Relaxed point defects in InSbS (C2/m)

Each is one defect in a periodic cell, named by the atoms that it adds and removes. Nearby atoms may have rearranged, and its site needn't be the most stable one. Unless it was free, the lattice is the bulk crystal's, which may come from another functional.

S in place of one Sb atom (In16S17Sb15, charge +1), relaxed in r2SCAN+rVV10:
48
Lattice="3.0552 7.9673 -7.2529 3.0552 -7.9673 -7.2529 -9.1798 0 -7.2597" pbc="T T T"
S -1.942 0.006 -18.544
S -4.433 -1.99 -15.362
S 1.656 -0.007 -15.352
S -4.434 1.993 -15.356
In -1.851 -1.973 -15.284
In 4.259 -0.006 -15.307
In -1.853 1.98 -15.283
S -4.468 -6.009 -15.198
S -4.464 6.023 -15.196
In -4.319 0 -13.763
In -4.316 -3.922 -13.721
S -1.725 -3.947 -13.689
In 1.807 -1.986 -13.75
S -1.721 0.002 -13.704
In 1.81 1.971 -13.748
In -4.316 3.933 -13.724
S -1.725 3.953 -13.688
Sb 0.536 -5.974 -11.3
Sb -5.598 -4.039 -11.25
Sb 0.558 -1.991 -11.26
Sb -5.59 -0.002 -11.272
Sb 0.559 1.973 -11.26
Sb -5.601 4.044 -11.257
Sb 0.544 5.954 -11.296
Sb -3.555 -5.952 -10.499
Sb 2.477 -4.007 -10.525
Sb -3.649 -2.008 -10.475
Sb 2.508 -0.009 -10.511
Sb -3.655 2.011 -10.477
Sb 2.483 3.983 -10.521
Sb -3.559 5.957 -10.504
S -1.398 -4.023 -8.117
S -1.386 -0.01 -8.117
S -1.397 4.005 -8.115
In 1.208 -4.022 -8.045
In -4.904 -2.001 -7.986
In 1.211 -0.007 -8.04
In -4.909 2.01 -7.989
In 1.208 4.003 -8.042
In -1.257 -2.011 -6.534
S 1.332 -2.018 -6.466
In -1.262 1.992 -6.535
S 1.326 2.001 -6.46
S 1.348 -6.001 -6.444
In -7.252 0.007 -6.422
S -4.717 0.005 -6.394
S 1.345 5.987 -6.445
Sb -0.597 -0.006 -3.29

S in place of one Sb atom (In16S17Sb15, charge -1), relaxed in r2SCAN+rVV10:
48
Lattice="3.0552 7.9673 -7.2529 3.0552 -7.9673 -7.2529 -9.1798 0 -7.2597" pbc="T T T"
Sb -0.9 -1.725 -17.9
Sb -0.902 1.751 -17.851
S -2.693 0.012 -17.662
S -4.389 -5.969 -15.38
S 1.759 -0.016 -15.372
S -4.39 5.961 -15.437
S -4.446 -1.998 -15.281
In 4.373 -0.013 -15.26
S -4.435 2.008 -15.292
In -1.831 -1.987 -15.247
In -1.829 2.027 -15.214
In -4.315 -4.036 -13.773
In 1.845 -2.007 -13.793
In 1.845 1.976 -13.79
In -4.325 4.06 -13.799
In -4.281 0.009 -13.736
S -1.717 -4 -13.646
S -1.692 0.016 -13.639
S -1.723 4.04 -13.639
Sb 0.603 -6.004 -11.292
Sb -5.653 -3.985 -11.32
Sb 0.579 -2.007 -11.311
Sb 0.584 1.99 -11.308
Sb -5.655 4.004 -11.34
Sb 0.614 5.974 -11.276
Sb -5.515 0.021 -11.245
Sb 2.527 -0.014 -10.564
Sb 2.514 -3.989 -10.526
Sb -3.632 -2.076 -10.516
Sb -3.63 2.109 -10.511
Sb 2.532 3.962 -10.518
S -1.309 -0.024 -8.168
S -1.345 -4 -8.124
In 1.279 -0.021 -8.076
S -1.339 3.967 -8.125
In 1.256 -4.001 -8.039
In -4.9 -1.966 -8.033
In -4.902 1.996 -8.025
In 1.257 3.961 -8.039
In -1.244 1.948 -6.559
In -1.242 -1.99 -6.548
S 1.357 -1.996 -6.471
S -4.532 0.011 -6.533
S 1.356 1.956 -6.47
S 1.383 -5.979 -6.435
S 1.384 5.949 -6.443
In -7.351 -0.023 -6.242
Sb -0.499 -0.007 -3.255

S in place of one Sb atom (In16S17Sb15, charge -3), relaxed in r2SCAN+rVV10:
48
Lattice="3.0552 7.9673 -7.2529 3.0552 -7.9673 -7.2529 -9.1798 0 -7.2597" pbc="T T T"
S -2.309 -0.04 -17.228
S 1.751 0.022 -15.764
In 4.271 0.025 -15.33
S -4.198 -2.047 -15.232
S -4.199 1.98 -15.238
S -4.452 6.084 -15.161
S -4.457 -6.139 -15.148
In -1.471 -1.955 -14.896
In -1.498 1.927 -14.887
In 1.423 -1.987 -14.166
In 1.417 2.024 -14.16
In -4.33 -4.054 -13.713
In -4.264 -0.034 -13.677
In -4.353 3.999 -13.724
S -1.807 -4.233 -13.366
S -1.824 4.183 -13.35
S -1.823 -0.002 -13.082
Sb 0.672 -5.988 -11.38
Sb 0.565 -2.007 -11.39
Sb 0.553 2.046 -11.389
Sb 0.67 6.028 -11.369
Sb -5.696 -4.107 -11.278
Sb -5.704 4.06 -11.28
Sb -5.648 -0.027 -11.231
Sb 2.494 0.023 -10.764
Sb -3.779 6.133 -10.764
Sb -3.789 -6.199 -10.742
Sb 2.536 -3.936 -10.601
Sb 2.539 3.968 -10.62
Sb -3.77 -2.101 -10.461
Sb -3.778 2.055 -10.468
S -1.31 3.856 -8.355
S -1.336 -3.814 -8.336
S -1.288 0.024 -8.279
In 1.3 0.019 -8.244
In 1.221 -3.997 -8.136
In 1.245 4.037 -8.137
In -4.949 -2.053 -7.93
In -4.953 1.994 -7.936
In -1.202 -1.926 -6.654
In -1.19 1.984 -6.662
S 1.4 -1.949 -6.607
S 1.412 1.985 -6.606
S 1.088 -5.946 -6.533
S -4.449 -0.028 -6.508
S 1.093 5.991 -6.538
In -7.047 -0.028 -5.93
Sb -0.458 0.024 -3.262
